Relaxed structures from a DFT study of gaseous AlCl3(CO); name: carbonyltrichloroaluminium

They can include metastable forms and fragments. An ion may have rearranged or come apart. Learned potentials proposed many of the starting structures.

The neutral form of AlCl3(CO) (1 Al, 1 C, 3 Cl and 1 O atoms, singlet), relaxed in ωB97X-D3(BJ):
6
pbc="F F F"
Al 0.735 -0.085 -0.274
Cl 0.848 -2.162 -0.089
Cl 0.41 0.723 -2.173
Cl 1.691 1.096 1.16
C -1.322 0.154 0.492
O -2.361 0.274 0.882

The cation of AlCl3(CO) (1 Al, 1 C, 3 Cl and 1 O atoms, charge +1, doublet), relaxed in ωB97X-D3(BJ):
6
pbc="F F F"
Al 0.52 0.03 -0.453
Cl 1.228 -1.86 0.285
Cl 0.271 0.749 -2.33
Cl 1.834 0.6 1.149
C -1.419 0.192 0.452
O -2.433 0.289 0.896

The anion of AlCl3(CO) (1 Al, 1 C, 3 Cl and 1 O atoms, charge -1, doublet), relaxed in ωB97X-D3(BJ):
6
pbc="F F F"
Al 0.443 -0.153 -0.131
Cl 0.392 -2.143 -0.95
Cl 0.991 1.252 -1.678
Cl 1.841 -0.013 1.501
C -1.383 0.148 0.689
O -2.284 0.908 0.568

The neutral form of AlCl2(CO) (1 Al, 1 C, 2 Cl and 1 O atoms, doublet), relaxed in ωB97X-D3(BJ):
5
pbc="F F F"
Al 0.083 0.228 -0.556
Cl 0.792 -1.059 -2.013
Cl -0.013 2.286 -0.75
C -0.246 -0.497 1.16
O -0.615 -0.959 2.158

The cation of AlCl2(CO) (1 Al, 1 C, 2 Cl and 1 O atoms, charge +1, singlet), relaxed in ωB97X-D3(BJ):
5
pbc="F F F"
Al 0.215 0.776 -0.29
Cl 1.801 0.501 -1.501
Cl -1.091 2.062 0.545
C -0.323 -1.167 0.435
O -0.603 -2.173 0.811

The anion of AlCl2(CO) (1 Al, 1 C, 2 Cl and 1 O atoms, charge -1, singlet), relaxed in ωB97X-D3(BJ):
5
pbc="F F F"
Al 0.177 1.75 -1.665
Cl -1.512 0.296 -1.203
Cl 1.731 0.874 -0.251
C -0.355 -0.967 1.784
O -0.04 -1.953 1.335
